Relaxed surfaces of MoRuGe (F-43m)

Miller indices refer to the conventional cell with roughly a = 5.8 Å. A slab's termination, or an adsorbate's site, needn't be the most stable one. Unless it was free, the lattice is the bulk crystal's, which may come from another functional.

A (111) slab (5 Ge, 5 Mo and 5 Ru atoms), relaxed in r2SCAN+rVV10 with the first 7 atoms held:
15
Lattice="4.1269 0 0 -2.0634 3.574 0 0 0 29.7431" pbc="T T F"
Ru 0 0 11.502
Ge 0 2.383 12.344
Mo 0 0 14.029
Ru 0 2.383 14.872
Ge 2.063 1.191 15.714
Mo 0 2.383 17.399
Ru 2.063 1.191 18.241
Mo 0 2.383 7.399
Ru 2.063 1.191 8.151
Ge 0 0 8.937
Mo 2.063 1.191 10.688
Ge 0 0 19.079
Mo 2.063 1.191 20.799
Ru 0 0 21.558
Ge 0 2.383 22.187

A (311) slab (9 Ge, 9 Mo and 9 Ru atoms), relaxed in r2SCAN+rVV10 with the first 12 atoms held:
27
Lattice="4.1269 0 0 -2.0634 6.8436 0 0 0 29.9774" pbc="T T F"
Ge 0 3.733 11.689
Ru 0 1.244 12.129
Mo 2.063 5.599 12.569
Ge 2.063 0.622 13.449
Ru 0 4.977 13.889
Mo 0 2.489 14.329
Ge 2.063 4.355 15.209
Ru 2.063 1.866 15.649
Mo 0 6.221 16.088
Ge 0 1.244 16.968
Ru 2.063 5.599 17.408
Mo 2.063 3.111 17.848
Ge 2.063 3.479 7.849
Ru 2.063 0.908 8.581
Mo 0 5.075 8.989
Mo 0 2.55 9.2
Ge 2.063 6.824 9.809
Ru 2.063 4.387 10.352
Mo 2.063 1.844 10.848
Ge 0 4.965 18.73
Ru 0 2.467 19.162
Mo 2.063 6.836 19.64
Ge 2.063 1.749 20.42
Ru 0 6.13 20.918
Mo 0 3.615 21.383
Ge 2.063 5.325 22.038
Ru 2.063 2.921 22.541

A (210) slab (20 Ge, 20 Mo and 20 Ru atoms), relaxed in r2SCAN+rVV10:
60
Lattice="5.8363 0 0 0 13.0503 0 0 0 27.6303" pbc="T T F"
Ge 5.205 0.461 7.688
Ru 4.374 11.269 8.018
Ru 1.545 4.648 8.066
Ge 5.724 9.254 8.41
Ge 3.024 2.614 8.511
Mo 2.867 9.167 8.64
Mo 0.087 2.726 8.652
Mo 1.284 7.188 8.988
Ru 4.291 7.226 9.227
Ru 1.376 0.756 9.261
Mo 2.948 5.156 9.905
Ge 5.714 5.198 9.872
Mo 5.777 11.749 9.853
Ge 2.828 11.816 9.875
Ru 1.425 9.767 10.513
Ru 4.407 3.22 10.596
Mo 2.903 1.295 11.167
Ge 5.829 1.271 11.246
Ge 2.923 7.844 11.23
Mo 5.755 7.854 11.209
Ru 1.436 5.903 11.8
Ru 4.334 12.39 11.855
Ge 2.887 3.912 12.509
Mo 5.835 3.918 12.52
Ge 5.805 10.441 12.489
Mo 2.862 10.452 12.495
Ru 1.442 1.953 13.182
Ru 4.328 8.489 13.196
Ge 2.905 0.005 13.831
Mo 5.809 0.001 13.814
Mo 2.89 6.525 13.816
Ge 5.823 6.52 13.799
Ru 4.36 4.572 14.448
Ru 1.41 11.086 14.435
Mo 2.917 2.607 15.111
Ge 5.805 2.613 15.121
Ge 2.887 9.135 15.141
Mo 5.78 9.123 15.136
Ru 4.354 0.622 15.831
Ru 1.416 7.185 15.775
Ge 2.911 5.254 16.384
Ge 0.005 11.731 16.4
Mo 2.837 11.722 16.421
Mo 5.821 5.23 16.463
Ru 1.489 3.305 17.034
Ru 4.344 9.808 17.118
Mo 0.029 1.369 17.726
Ge 2.796 1.327 17.758
Mo 2.858 7.826 17.778
Ge 5.746 7.759 17.755
Ru 4.294 5.769 18.369
Ru 1.372 12.349 18.404
Mo 4.203 12.388 18.642
Mo 3.006 3.799 18.978
Mo 5.785 10.409 18.99
Ge 0.106 3.911 19.119
Ge 2.806 10.321 19.22
Ru 4.463 1.878 19.564
Ru 1.456 8.306 19.613
Ge 2.287 6.064 19.943

A (110) slab (8 Ge, 8 Mo and 8 Ru atoms), relaxed in r2SCAN+rVV10:
24
Lattice="4.1269 0 0 0 5.8363 0 0 0 29.024" pbc="T T F"
Ge 0 5.796 7.248
Ru 2.063 1.538 7.359
Mo 0 2.971 7.369
Mo 2.063 0.019 9.286
Ru 0 4.35 9.34
Ge 2.063 2.915 9.389
Ru 2.063 1.448 11.422
Mo 0 2.904 11.434
Ge 0 5.821 11.402
Ge 2.063 2.904 13.486
Ru 0 4.363 13.474
Mo 2.063 5.825 13.474
Ge 0 5.822 15.538
Ru 2.063 1.445 15.55
Mo 0 2.907 15.55
Ge 2.063 2.903 17.622
Ru 0 4.366 17.602
Mo 2.063 5.822 17.591
Ge 0 5.833 19.635
Ru 2.063 1.432 19.684
Mo 0 2.937 19.738
Mo 2.063 0.053 21.655
Ru 0 4.456 21.665
Ge 2.063 2.877 21.776

A (331) slab (20 Ge, 20 Mo and 20 Ru atoms), relaxed in r2SCAN+rVV10 with the first 22 atoms held:
60
Lattice="8.2537 0 0 2.0634 8.9943 0 0 0 27.9693" pbc="T T F"
Ru 2.063 2.367 11.642
Ru 6.19 2.367 11.642
Ge 4.127 0.947 11.976
Ge 8.254 0.947 11.976
Mo 2.063 7.101 12.646
Mo 6.19 7.101 12.646
Ru 4.127 5.681 12.98
Ru 8.254 5.681 12.98
Ge 2.063 4.26 13.315
Ge 6.19 4.26 13.315
Mo 2.063 1.42 13.985
Mo 6.19 1.42 13.985
Ru 0 0 14.319
Ru 4.127 0 14.319
Ge 4.127 7.574 14.654
Ge 8.254 7.574 14.654
Mo 4.127 4.734 15.324
Mo 8.254 4.734 15.324
Ru 2.063 3.314 15.658
Ru 6.19 3.314 15.658
Ge 4.127 1.894 15.993
Ge 8.254 1.894 15.993
Mo 4.144 2.742 7.5
Ru 6.22 1.336 7.795
Ru 2.057 1.36 7.785
Ge 2.093 8.687 7.854
Ge 6.19 8.896 7.921
Mo 2.102 6.193 8.711
Mo 6.165 6.223 8.675
Ru 4.146 4.702 8.923
Ru 8.25 4.809 8.977
Ge 2.033 3.337 9.252
Ge 6.235 3.329 9.257
Mo 2.06 0.463 9.952
Mo 6.19 0.451 9.963
Ru 2.066 7.997 10.329
Ru 6.18 8.006 10.312
Ge 4.131 6.587 10.63
Ge 8.246 6.605 10.638
Mo 8.255 3.781 11.231
Mo 4.126 3.784 11.302
Mo 6.189 8.103 16.589
Mo 2.062 8.066 16.697
Ru 4.141 6.65 17.023
Ru 8.238 6.656 17.026
Ge 6.192 5.187 17.238
Ge 2.06 5.229 17.266
Mo 2.082 2.354 18.039
Mo 6.17 2.378 18.077
Ru 8.259 1 18.323
Ru 4.122 0.947 18.385
Ge 4.01 8.577 18.835
Ge 8.367 8.59 18.823
Mo 6.194 7.261 19.053
Mo 4.067 5.78 19.321
Mo 8.306 5.79 19.326
Ru 6.181 4.419 19.546
Ru 2.069 4.34 19.554
Ge 4.141 3.034 19.805
Ge 8.237 3.055 19.777

A (100) slab (10 Ge, 10 Mo and 10 Ru atoms), relaxed in r2SCAN+rVV10 with the first 12 atoms held:
30
Lattice="5.8363 0 0 0 5.8363 0 0 0 27.7116" pbc="T T F"
Mo 0 0 11.667
Ge 2.918 0 11.667
Ge 0 2.918 11.667
Mo 2.918 2.918 11.667
Ru 4.377 1.459 13.126
Ru 1.459 4.377 13.126
Ge 0 0 14.585
Mo 2.918 0 14.585
Mo 0 2.918 14.585
Ge 2.918 2.918 14.585
Ru 1.459 1.459 16.044
Ru 4.377 4.377 16.044
Ru 4.377 1.459 7.397
Ru 1.459 4.377 7.397
Ge 0 0 8.729
Mo 2.918 0 8.747
Mo 0 2.918 8.747
Ge 2.918 2.918 8.729
Ru 1.459 1.459 10.216
Ru 4.377 4.377 10.214
Ge 2.911 0.007 17.483
Ge 0.007 2.911 17.483
Mo 2.923 2.923 17.516
Mo 5.832 5.832 17.516
Ru 4.377 1.459 18.968
Ru 1.459 4.377 18.968
Mo 5.209 3.545 20.15
Mo 3.545 5.209 20.15
Ge 0.303 0.303 20.317
Ge 2.615 2.615 20.317
